Relaxed structures from a DFT study of interstitial O near the interface of amorphous Al2O3 on amorphous InGaZn4O7

They can include metastable forms and reference structures, such as a clean host or a free molecule. Learned potentials proposed many of the starting structures, and made any amorphous part.

A periodic cell (Al52Ga11In11O156Zn44, charge -1, net moment 1 μB), relaxed in HSE06:
274
Lattice="11 0 0 0 11 0 0 0 25.5228" pbc="T T T"
Al 3.615 1.339 0.004
Zn 3.558 4.39 0.044
Zn 0.541 1.317 0.167
O 5.514 3.899 0.162
O 8.556 7.742 0.152
Al 10.68 4.577 0.317
Zn 2.203 6.991 0.4
Zn 10.501 7.897 0.442
Zn 5.074 8.615 0.356
Ga 6.63 0.472 0.493
O 6.996 9.706 0.556
In 7.541 5.783 0.663
O 3.19 8.845 0.765
Zn 8.609 2.248 1.422
O 2.98 5.606 1.42
O 5.975 7.186 1.387
O 3.954 1.847 1.661
O 10.426 1.507 1.789
O 7.755 3.919 2.047
O 6.847 1.33 2.092
O 10.873 4.465 2.09
O 0.877 7.588 2.094
In 7.742 8.411 2.093
In 5.703 3.175 2.276
Zn 4.452 6.502 2.382
O 8.551 6.506 2.489
Zn 1.358 5.673 2.59
Zn 2.384 8.907 2.636
Zn 10.748 10.864 2.806
O 9.544 9.32 2.923
O 1.695 10.693 2.94
Ga 3.055 0.959 3.03
Zn 0.34 2.757 3.104
O 4.853 4.856 3.312
In 8.935 4.785 3.611
Zn 10.545 7.721 3.577
O 3.797 7.895 3.63
O 6.961 9.544 3.609
Zn 6.3 0.618 3.842
O 2.186 2.451 3.769
O 4.394 10.995 3.817
O 5.526 2.521 4.362
Zn 5.302 8.918 4.441
O 1.937 5.452 4.461
O 10.174 3.302 4.579
Ga 8.64 9.983 4.571
In 3.411 3.85 4.695
O 10.275 0.13 4.767
Zn 5.775 5.703 4.815
O 9.959 6.316 4.933
O 0.953 8.392 4.88
Zn 2.608 7.294 5.103
O 7.678 0.415 5.293
O 7.584 4.983 5.26
Zn 0.944 10.311 5.363
O 6.382 7.347 5.552
Zn 4.261 0.467 5.699
In 0.346 4.769 5.742
O 8.949 8.614 5.758
Zn 9.433 1.58 5.885
Ga 8.164 6.822 5.883
O 4.667 4.654 6.087
O 2.42 0.239 6.219
In 6.439 3.206 6.187
O 5.14 9.761 6.18
In 10.747 7.913 6.611
O 1.909 3.585 6.653
O 3.301 7.76 6.848
Zn 6.661 10.885 6.904
O 5.324 1.472 7.006
Zn 1.526 1.688 7.047
O 8.094 2.294 7.157
O 9.899 4.369 7.165
Zn 5.373 8.151 7.213
O 0.679 6.231 7.412
O 0.744 9.499 7.444
Zn 2.804 9.604 7.447
O 10.706 1.438 7.569
O 8.754 6.951 7.723
Zn 4.729 5.145 7.967
O 6.29 4.059 8.188
Zn 2.385 6.816 8.245
O 6.782 9.714 8.446
Zn 9.682 2.892 8.487
Ga 1.999 3.867 8.52
O 5.644 6.789 8.541
Zn 4.233 1.2 8.577
Zn 0.041 10.843 8.642
O 2.564 2.143 8.919
Zn 7.009 2.397 8.855
Zn 7.341 5.646 8.856
Zn 10.255 5.662 8.872
O 3.846 10.315 8.938
O 3.172 5.132 9.122
In 8.319 8.537 9.107
O 0.47 4.052 9.482
O 8.744 4.505 9.501
O 9.523 10.115 9.708
O 5.673 1.424 9.949
O 2.411 7.741 9.882
O 8.586 2.05 10.099
Zn 5.716 10.266 10.093
O 10.496 7.06 10.24
O 1.176 10.966 10.257
O 7.553 7.155 10.432
Zn 5.549 7.305 10.406
In 2.858 9.626 10.701
Ga 8.583 0.375 10.819
In 2.13 1.708 10.978
Ga 1.115 7.245 11.05
Ga 8.43 3.683 11.167
Zn 3.489 5.111 11.219
O 4.777 8.869 11.256
Ga 5.392 2.464 11.424
O 6.603 3.866 11.431
Zn 0.407 4.421 11.412
Zn 10.791 9.95 11.387
O 7.183 10.414 11.386
O 3.699 3.189 11.547
Zn 9.034 6.929 11.687
O 3.459 0.331 11.842
O 9.615 4.943 11.927
O 4.96 6.155 11.946
O 1.202 8.796 12.04
O 1.736 5.779 12.083
O 9.802 0.4 12.183
O 0.722 2.657 12.178
O 9.416 8.62 12.653
Zn 6.472 5.308 12.803
O 8.476 2.622 12.927
Zn 4.734 7.859 12.979
Zn 7.762 9.571 13.019
Ga 10.196 1.947 13.122
O 5.616 1.623 13.166
Al 4.093 0.546 13.441
O 7.985 6.23 13.661
Zn 0.036 8.574 13.69
Zn 9.664 5.306 13.852
O 3.023 7.543 13.906
Al 2.023 6.079 14.036
Ga 7.11 2.417 14.13
Zn 4.299 3.258 14.077
O 6.333 8.333 14.114
Zn 1.549 2.716 14.16
O 3.166 1.672 14.313
O 2.729 4.44 14.263
O 0.251 6.683 14.279
O 10.571 3.768 14.429
O 6.178 4.059 14.36
O 4.222 10 14.356
O 0.179 1.264 14.455
O 7.227 10.628 14.621
O 1.242 9.64 14.845
Al 7.549 7.321 14.994
Al 2.858 8.932 14.962
Al 5.792 9.767 15.255
Al 0.372 0.007 15.574
O 7.793 1.883 15.787
O 9.001 7.845 15.876
Al 8.128 0.176 15.995
O 4.35 5.683 16.032
O 1.857 6.017 16.037
O 9.721 10.429 15.981
Al 10.774 3.791 16.139
Al 5.895 4.772 16.067
Al 0.228 6.707 16.093
O 4.585 3.24 16.177
Al 2.976 4.425 16.168
O 1.501 3.263 16.292
O 6.802 6.375 16.254
O 5.333 0.168 16.564
O 10.117 5.439 16.624
O 3.173 8.428 16.607
O 6.327 8.895 16.707
O 7.4 4.16 16.982
Al 9.726 8.967 16.978
O 0.916 0.538 17.077
Al 4.838 1.78 17.123
O 0.329 8.199 17.08
O 9.85 2.887 17.259
Al 3.483 6.485 17.407
Al 7.963 2.544 17.529
Al 8.542 5.378 17.549
Al 1.621 2 17.55
O 7.733 10.988 17.735
Al 6.401 7.454 17.8
Al 1.918 8.659 17.846
O 3.287 1.529 17.959
O 3.074 4.717 17.956
Al 6.073 10.24 17.98
O 6.169 2.338 18.213
O 4.997 6.573 18.448
O 7.76 6.595 18.582
O 2.398 7.192 18.63
O 9.487 9.429 18.679
O 1.088 2.934 18.946
O 2.214 10.036 18.858
O 8.786 1.89 19.085
Al 10.189 3.073 19.109
O 9.152 4.572 19.104
O 5.987 8.82 19.085
Al 8.934 0.131 19.239
O 5.087 0.129 19.331
Al 3.327 0.338 19.268
Al 2.506 4.18 19.508
Al 5.731 3.089 19.726
O 3.938 3.09 20.115
O 6.435 4.684 20.054
O 1.124 5.291 20.074
Al 5.176 5.923 20.076
Al 10.003 8.501 20.07
Al 8.167 5.625 20.154
O 0.728 8.411 20.159
O 10.671 0.251 20.268
Al 2.019 6.953 20.337
Al 1.174 10.145 20.436
O 9.33 6.992 20.464
O 3.559 5.562 20.637
Al 5.041 8.628 20.566
O 7.756 10.801 20.557
O 2.443 0.413 20.805
Al 6.106 0.333 20.869
O 10.513 3.027 20.945
O 3.315 8.313 20.974
O 5.903 2.058 21.149
O 5.852 7.143 21.185
Al 0.554 4.359 21.424
O 9.517 9.183 21.644
Al 10.737 1.426 21.669
O 5.293 9.972 21.652
Al 4.259 2.614 21.851
O 2.172 3.758 22.032
O 8.362 5.543 22.016
O 1.832 6.632 22.136
Al 9.026 7.289 22.187
Al 8.406 10.479 22.226
O 0.937 10.075 22.37
O 9.229 1.122 22.524
Al 3.273 5.32 22.505
Al 2.339 0.314 22.599
Al 2.981 8.047 22.746
O 3.955 1.135 22.774
O 4.706 4.066 22.812
O 1.059 1.62 22.921
O 6.832 0.311 22.974
O 10.769 4.815 22.956
O 7.629 7.929 22.995
Al 5.974 7.202 23.075
O 4.212 6.803 23.152
Al 8.939 4.582 23.338
O 10.437 7.486 23.259
O 7.544 3.369 23.39
Al 10.61 9.296 23.374
Al 5.061 10.539 23.376
Al 7.887 1.649 23.542
O 3.258 9.82 23.464
Al 0.82 6.351 23.654
Al 1.641 3.264 23.764
O 8.959 9.937 23.889
Al 6.032 4.208 23.997
O 2.265 5.08 24.076
O 5.746 8.849 24.072
O 6.543 5.864 24.191
O 1.942 7.851 24.215
Al 7.697 8.872 24.547
O 3.021 2.74 24.743
Al 2.114 9.556 24.987
O 5.04 0.39 25.061
O 0.388 3.155 25.081
O 9.065 4.729 25.112
O 0.294 9.516 25.078
O 7.994 1.453 25.259
O 2.167 0.322 25.402
O 0.331 6.15 25.411

A periodic cell (Al52Ga11In11O156Zn44, charge -1, net moment 1 μB), relaxed in HSE06:
274
Lattice="11 0 0 0 11 0 0 0 25.5228" pbc="T T T"
O 2.198 0.297 0.021
Al 3.641 1.331 0.091
O 5.483 3.811 0.126
Zn 3.569 4.346 0.059
Zn 0.583 1.335 0.205
O 8.632 7.741 0.229
Al 10.707 4.56 0.266
Ga 6.666 0.43 0.438
Zn 2.311 6.95 0.357
Zn 5.114 8.582 0.384
Zn 10.589 7.895 0.463
O 7.035 9.665 0.582
In 7.625 5.806 0.659
O 3.221 8.812 0.789
Zn 8.64 2.222 1.354
O 3.051 5.598 1.441
O 6.017 7.174 1.428
O 4 1.877 1.736
O 10.436 1.475 1.815
O 7.8 3.957 1.794
O 6.871 1.314 2.002
O 10.928 4.407 2.001
O 0.886 7.598 2.091
In 7.789 8.38 2.173
In 5.804 3.19 2.251
Zn 1.333 5.65 2.494
Zn 4.535 6.425 2.453
O 8.493 6.435 2.646
Zn 2.426 8.831 2.684
Zn 10.832 10.859 2.827
O 9.63 9.279 3.013
Zn 0.264 2.828 3.13
O 1.825 10.663 3.111
Ga 3.109 1.054 3.16
O 4.92 4.761 3.421
Zn 10.62 7.645 3.62
O 7.061 9.621 3.648
In 8.497 4.573 3.723
O 3.899 7.897 3.673
O 2.076 2.484 3.76
O 4.618 0.286 3.936
Zn 6.604 0.747 3.852
O 7.028 2.834 4.108
O 1.758 5.514 4.388
Zn 5.352 9.041 4.439
Ga 8.771 9.997 4.63
O 10.093 3.453 4.664
O 10.382 0.167 4.781
In 3.213 3.991 4.775
O 1.089 8.375 4.897
Zn 5.649 5.858 4.993
O 9.905 6.468 5.117
Zn 2.819 7.186 5.232
Zn 1.167 10.339 5.191
O 7.799 0.377 5.446
O 4.523 2.655 5.536
O 7.468 5.224 5.459
In 0.227 4.919 5.712
O 6.339 7.573 5.651
Zn 4.446 0.755 5.826
Zn 9.455 1.594 5.913
O 4.023 5.528 5.989
Ga 8.125 6.988 5.973
O 8.949 8.752 5.972
In 6.538 3.166 6.095
O 2.528 0.317 6.213
O 5.072 9.914 6.17
In 10.83 8.014 6.581
O 1.653 3.663 6.662
Zn 1.52 1.715 6.96
O 3.3 7.958 6.994
Zn 6.805 10.673 6.953
O 8.263 2.55 7.165
O 5.695 1.279 7.314
Zn 5.317 8.22 7.327
O 0.553 6.229 7.452
O 0.766 9.57 7.489
Zn 2.776 9.761 7.495
O 10.723 1.515 7.591
Zn 4.577 5.208 7.828
O 8.66 6.896 7.809
O 6.102 4.054 7.992
Zn 2.335 6.873 8.251
Ga 1.892 3.895 8.504
O 6.671 9.479 8.454
Zn 4.245 1.262 8.64
Zn 9.688 2.902 8.553
O 5.561 6.737 8.585
Zn 0.004 10.89 8.643
Zn 6.926 2.386 8.729
Zn 7.215 5.613 8.738
O 2.555 2.196 8.885
Zn 10.164 5.778 8.94
O 3.838 10.386 9.018
O 3.061 5.156 9.108
In 8.325 8.485 9.207
O 0.319 4.047 9.417
O 8.685 4.518 9.353
O 9.453 10.165 9.678
O 2.325 7.766 9.908
O 5.678 1.459 10.005
O 8.51 2.082 10.064
Zn 5.651 10.253 10.1
O 1.139 -0.001 10.265
O 10.398 7.159 10.293
Zn 5.508 7.284 10.434
O 7.489 7.133 10.512
In 2.811 9.636 10.734
Ga 8.516 0.415 10.807
In 2.127 1.722 10.961
Ga 8.371 3.717 11.089
Ga 1.04 7.286 11.084
Zn 3.435 5.131 11.189
O 4.723 8.857 11.276
O 7.146 10.396 11.348
Ga 5.374 2.516 11.439
O 6.565 3.934 11.384
Zn 0.366 4.418 11.379
Zn 10.744 10.006 11.394
O 3.666 3.21 11.535
Zn 8.947 6.969 11.775
O 3.417 0.34 11.87
O 9.565 4.941 11.856
O 4.891 6.148 11.976
O 1.664 5.786 12.059
O 1.143 8.842 12.061
O 9.74 0.453 12.159
O 0.702 2.675 12.151
O 9.373 8.678 12.681
Zn 6.438 5.334 12.794
O 8.432 2.659 12.901
Zn 4.696 7.858 12.994
Zn 7.704 9.6 13.013
Ga 10.16 1.99 13.112
O 5.592 1.656 13.173
Al 4.075 0.556 13.456
O 7.978 6.246 13.643
Zn 10.992 8.605 13.71
Zn 9.639 5.281 13.805
O 2.97 7.55 13.893
Al 1.976 6.081 14.024
Ga 7.096 2.442 14.129
Zn 1.542 2.706 14.137
Zn 4.285 3.272 14.09
O 6.311 8.333 14.12
O 2.706 4.446 14.238
O 0.196 6.688 14.239
O 3.16 1.68 14.344
O 0.167 1.254 14.409
O 10.534 3.75 14.404
O 6.168 4.086 14.353
O 4.2 10.002 14.365
O 7.191 10.64 14.618
O 1.221 9.644 14.863
Al 7.544 7.331 14.99
Al 2.833 8.929 14.963
Al 5.769 9.767 15.265
Al 0.351 0.024 15.563
O 7.784 1.889 15.776
O 9.015 7.838 15.862
Al 8.109 0.181 15.986
O 4.329 5.701 16.015
O 1.796 6.007 15.989
O 9.702 10.432 15.965
Al 10.757 3.791 16.119
Al 2.938 4.455 16.146
Al 5.877 4.781 16.066
Al 0.171 6.716 16.057
O 4.585 3.257 16.175
O 6.795 6.38 16.246
O 1.483 3.268 16.269
O 5.322 0.165 16.57
O 10.087 5.429 16.594
O 3.167 8.406 16.601
O 6.343 8.901 16.709
O 7.385 4.161 16.98
Al 9.721 8.973 16.971
O 0.887 0.562 17.064
Al 4.834 1.788 17.112
O 0.316 8.188 17.075
O 9.841 2.886 17.246
Al 3.508 6.493 17.418
Al 1.618 2.01 17.533
Al 7.959 2.542 17.523
Al 8.536 5.369 17.544
O 7.73 -0.001 17.73
Al 6.412 7.458 17.802
Al 1.906 8.638 17.84
O 3.282 1.528 17.942
O 3.058 4.732 17.932
Al 6.075 10.245 17.989
O 6.168 2.333 18.202
O 5.017 6.558 18.447
O 7.774 6.599 18.573
O 2.415 7.189 18.632
O 9.477 9.427 18.67
O 2.208 10.032 18.826
O 1.091 2.943 18.929
O 8.787 1.892 19.081
Al 10.193 3.07 19.099
O 9.161 4.57 19.093
O 5.984 8.815 19.084
Al 8.933 0.132 19.237
Al 3.329 0.327 19.243
O 5.087 0.125 19.337
Al 2.517 4.183 19.489
Al 5.744 3.091 19.715
O 6.453 4.684 20.045
O 3.95 3.101 20.092
O 1.146 5.287 20.072
Al 8.181 5.624 20.148
Al 5.198 5.925 20.087
O 0.732 8.403 20.134
Al 10.005 8.496 20.058
O 10.674 0.24 20.25
Al 2.035 6.949 20.34
Al 1.178 10.135 20.414
O 9.345 6.984 20.459
O 3.578 5.567 20.635
Al 5.051 8.626 20.574
O 7.754 10.794 20.552
O 2.447 0.403 20.775
Al 6.108 0.335 20.887
O 10.531 3.015 20.937
O 3.322 8.319 20.974
O 5.914 2.065 21.137
O 5.873 7.146 21.195
Al 0.582 4.342 21.413
O 9.51 9.167 21.635
Al 10.755 1.409 21.654
O 5.299 9.963 21.663
Al 4.263 2.621 21.834
O 2.2 3.738 22.025
O 8.364 5.541 22
O 1.853 6.629 22.139
Al 9.044 7.284 22.186
Al 8.414 10.468 22.223
O 0.951 10.056 22.34
O 9.242 1.106 22.5
Al 3.297 5.316 22.508
Al 2.361 0.298 22.564
O 3.97 1.13 22.738
Al 2.992 8.052 22.748
O 4.723 4.066 22.802
O 1.087 1.591 22.898
O 10.794 4.827 22.922
O 6.838 0.314 22.955
Al 5.989 7.198 23.102
O 7.66 7.885 23.052
O 4.225 6.808 23.152
Al 8.968 4.575 23.301
O 10.461 7.486 23.255
O 7.564 3.371 23.38
Al 10.636 9.293 23.374
Al 5.066 10.537 23.386
Al 7.902 1.653 23.507
O 3.257 9.837 23.48
Al 0.838 6.345 23.647
Al 1.668 3.225 23.751
O 8.976 9.919 23.885
Al 6.043 4.196 24.004
O 2.296 5.053 24.074
O 5.762 8.849 24.086
O 6.528 5.856 24.23
O 1.968 7.852 24.221
Al 7.748 8.845 24.587
O 3.003 2.687 24.776
O 0.366 3.119 25.011
O 9.119 4.789 25.041
Al 2.146 9.557 25.025
O 5.044 0.382 25.067
O 0.326 9.525 25.069
O 8.04 1.403 25.207
O 0.393 6.139 25.407

A periodic cell (Al52Ga11In11O156Zn44, charge -2), relaxed in HSE06:
274
Lattice="11 0 0 0 11 0 0 0 25.5228" pbc="T T T"
Zn 3.567 4.384 0.049
O 8.552 7.733 0.147
Zn 0.573 1.349 0.187
O 5.529 3.902 0.159
Al 10.675 4.579 0.333
Zn 2.195 6.99 0.408
Zn 10.499 7.89 0.446
Zn 5.078 8.613 0.37
Ga 6.646 0.476 0.484
O 6.998 9.706 0.558
In 7.55 5.777 0.68
O 3.195 8.847 0.765
Zn 8.629 2.271 1.409
O 2.988 5.603 1.415
O 5.999 7.18 1.398
O 4.011 1.841 1.622
O 10.447 1.543 1.802
O 6.892 1.342 2.074
O 7.787 3.941 2.068
O 10.867 4.466 2.11
O 0.889 7.573 2.063
In 7.758 8.412 2.095
In 5.724 3.169 2.287
Zn 4.461 6.491 2.385
O 8.621 6.53 2.503
Zn 1.379 5.659 2.61
Zn 2.382 8.893 2.651
Zn 10.766 10.859 2.739
O 9.576 9.31 2.895
O 1.726 10.71 2.928
Ga 3.107 0.97 2.999
Zn 0.372 2.773 3.172
O 4.89 4.847 3.299
Zn 10.559 7.687 3.548
In 9.015 4.8 3.629
O 3.834 7.905 3.605
O 7.009 9.57 3.607
O 2.243 2.483 3.666
Zn 6.378 0.613 3.821
O 4.455 10.99 3.756
O 5.588 2.475 4.362
Zn 5.303 8.97 4.407
O 1.951 5.505 4.461
Ga 8.702 9.998 4.551
O 10.334 0.145 4.692
O 10.266 3.374 4.698
In 3.399 3.883 4.736
Zn 5.854 5.732 4.764
O 1.019 8.471 4.751
O 9.994 6.306 4.981
Zn 2.635 7.304 5.098
Zn 1.096 10.414 5.183
O 7.759 0.429 5.292
O 7.651 4.981 5.257
O 6.468 7.375 5.503
Zn 4.393 0.588 5.635
Zn 9.499 1.569 5.85
O 8.995 8.654 5.78
In 0.429 4.805 5.917
Ga 8.231 6.836 5.89
O 4.795 4.674 6.026
O 2.542 0.315 6.08
O 5.184 9.816 6.145
In 6.499 3.244 6.165
O 2.123 3.558 6.456
In 10.853 8.106 6.516
O 3.401 7.832 6.783
Zn 6.728 10.868 6.884
O 5.464 1.488 7.02
Zn 1.593 1.725 6.961
O 8.193 2.391 7.115
Zn 5.454 8.173 7.167
O 0.773 6.482 7.27
Zn 2.944 9.698 7.324
O 0.894 9.624 7.369
O 10.754 1.408 7.459
O 8.777 6.87 7.726
Zn 4.782 5.17 7.895
O 0.11 4.155 7.953
O 6.341 4.073 8.195
Zn 2.455 6.933 8.203
Zn 9.677 2.882 8.363
O 6.836 9.665 8.394
Zn 4.276 1.242 8.543
Ga 1.925 3.885 8.504
O 5.692 6.812 8.504
Zn 0.112 10.882 8.595
O 2.594 2.124 8.739
Zn 7.041 2.389 8.814
Zn 10.307 5.759 8.816
O 3.176 5.209 8.893
Zn 7.381 5.619 8.891
O 3.91 10.342 8.903
In 8.348 8.492 9.121
O 8.877 4.464 9.435
O 9.574 10.096 9.651
O 5.726 1.422 9.923
O 2.4 7.797 9.881
Zn 5.714 10.229 10.026
O 8.639 2.015 10.076
O 1.178 0.071 10.233
O 10.521 7.066 10.227
O 1.534 3.887 10.336
O 7.555 7.092 10.42
Zn 5.496 7.275 10.37
In 2.858 9.713 10.66
Ga 8.585 0.324 10.758
In 2.107 1.895 10.912
Ga 8.508 3.666 11.127
Zn 3.299 5.033 11.057
Ga 1.131 7.279 11.072
O 4.754 8.872 11.225
Zn 10.848 10.014 11.324
O 7.207 10.314 11.289
Ga 5.495 2.446 11.413
O 6.691 3.867 11.373
O 3.868 3.235 11.713
Zn 9.043 6.915 11.678
O 3.421 0.433 11.788
Zn 0.435 4.402 11.803
O 9.607 4.954 11.944
O 4.864 6.116 11.865
O 1.192 8.858 12.029
O 9.712 0.282 12.217
O 1.71 5.902 12.207
O 0.651 2.516 12.352
Zn 6.411 5.308 12.722
O 9.374 8.558 12.679
Zn 4.669 7.823 12.927
O 8.48 2.617 12.953
Zn 7.746 9.56 12.993
O 5.67 1.557 13.126
Ga 10.125 1.807 13.146
Al 4.074 0.606 13.394
O 7.9 6.22 13.664
Zn 0.013 8.612 13.673
Zn 4.195 3.375 13.809
Zn 9.57 5.347 13.9
O 3.011 7.6 13.945
Ga 7.071 2.422 14.124
Al 2.003 6.14 14.075
O 6.26 8.331 14.087
Zn 1.488 2.674 14.228
O 3.175 1.74 14.294
O 6.111 4.053 14.303
O 2.666 4.479 14.297
O 0.239 6.767 14.349
O 4.184 10.067 14.326
O 10.637 3.948 14.471
O 10.982 1.352 14.647
O 7.215 10.594 14.614
O 1.201 9.725 14.82
Al 2.822 9.017 14.949
Al 7.468 7.328 14.985
Al 5.743 9.771 15.216
Al 0.307 0.016 15.638
O 7.752 1.871 15.79
O 8.89 7.855 15.912
Al 8.08 0.162 15.998
Al 5.848 4.754 16.029
O 4.319 5.693 16.03
O 9.673 10.417 16.025
O 1.862 6.05 16.103
Al 0.236 6.726 16.137
O 4.58 3.261 16.183
Al 10.781 3.846 16.169
Al 2.994 4.392 16.159
O 6.743 6.368 16.249
O 1.494 3.258 16.32
O 5.313 0.185 16.551
O 3.124 8.518 16.596
O 10.115 5.486 16.702
O 6.231 8.887 16.686
O 7.387 4.168 16.944
Al 9.661 8.95 16.996
O 0.9 0.524 17.132
Al 4.824 1.798 17.103
O 0.288 8.234 17.093
O 9.833 2.926 17.26
Al 3.42 6.465 17.396
Al 7.95 2.562 17.507
Al 1.603 1.999 17.572
Al 8.508 5.39 17.551
O 7.691 10.952 17.74
Al 6.348 7.444 17.774
Al 1.893 8.692 17.838
O 3.276 1.535 17.962
O 3.059 4.702 17.966
Al 6.024 10.228 17.956
O 6.16 2.342 18.21
O 4.943 6.585 18.448
O 7.707 6.591 18.586
O 2.364 7.215 18.622
O 9.459 9.424 18.699
O 2.2 10.039 18.889
O 1.066 2.934 18.967
O 8.776 1.873 19.056
Al 10.159 3.078 19.108
O 9.1 4.564 19.117
O 5.967 8.819 19.078
Al 8.9 0.118 19.225
O 5.065 0.124 19.33
Al 3.31 0.349 19.274
Al 2.488 4.179 19.517
Al 5.712 3.086 19.719
O 3.922 3.083 20.128
O 6.403 4.684 20.06
O 1.103 5.3 20.074
Al 5.149 5.928 20.063
Al 9.992 8.505 20.08
Al 8.129 5.634 20.156
O 0.713 8.414 20.186
O 10.664 0.25 20.28
Al 2 6.963 20.333
O 9.304 6.998 20.46
Al 1.164 10.151 20.451
O 3.539 5.56 20.637
Al 5.029 8.626 20.557
O 7.747 10.801 20.565
Al 6.094 0.324 20.849
O 2.436 0.423 20.821
O 10.482 3.032 20.95
O 3.307 8.312 20.976
O 5.896 2.049 21.143
O 5.838 7.139 21.18
Al 0.531 4.362 21.419
Al 10.728 1.431 21.667
O 9.511 9.183 21.656
O 5.291 9.967 21.651
Al 4.263 2.607 21.855
O 2.149 3.768 22.028
O 8.348 5.549 22.021
O 1.822 6.637 22.137
Al 9.017 7.292 22.187
Al 8.399 10.479 22.231
O 0.933 10.078 22.388
O 9.223 1.12 22.526
Al 3.26 5.321 22.5
Al 2.331 0.319 22.612
Al 2.974 8.046 22.746
O 3.95 1.137 22.79
O 4.697 4.064 22.814
O 1.05 1.629 22.924
O 6.831 0.306 22.984
O 10.756 4.819 22.955
O 7.618 7.937 22.988
Al 5.967 7.2 23.07
O 4.206 6.8 23.15
Al 8.93 4.587 23.34
O 10.429 7.485 23.263
O 7.538 3.372 23.383
Al 10.605 9.297 23.384
Al 5.066 10.529 23.375
Al 7.882 1.653 23.536
O 3.259 9.816 23.465
Al 0.814 6.351 23.656
Al 1.634 3.275 23.761
O 8.954 9.934 23.898
Al 6.03 4.216 23.993
O 2.26 5.082 24.074
O 5.742 8.841 24.079
O 6.544 5.869 24.188
O 1.938 7.848 24.22
Al 7.69 8.867 24.547
O 3.014 2.745 24.741
Al 2.116 9.553 24.99
O 5.057 0.383 25.051
O 0.39 3.17 25.085
O 9.06 4.72 25.118
O 0.294 9.513 25.089
O 8.01 1.461 25.251
O 2.176 0.327 25.39
O 0.322 6.143 25.407
Al 3.634 1.339 25.499
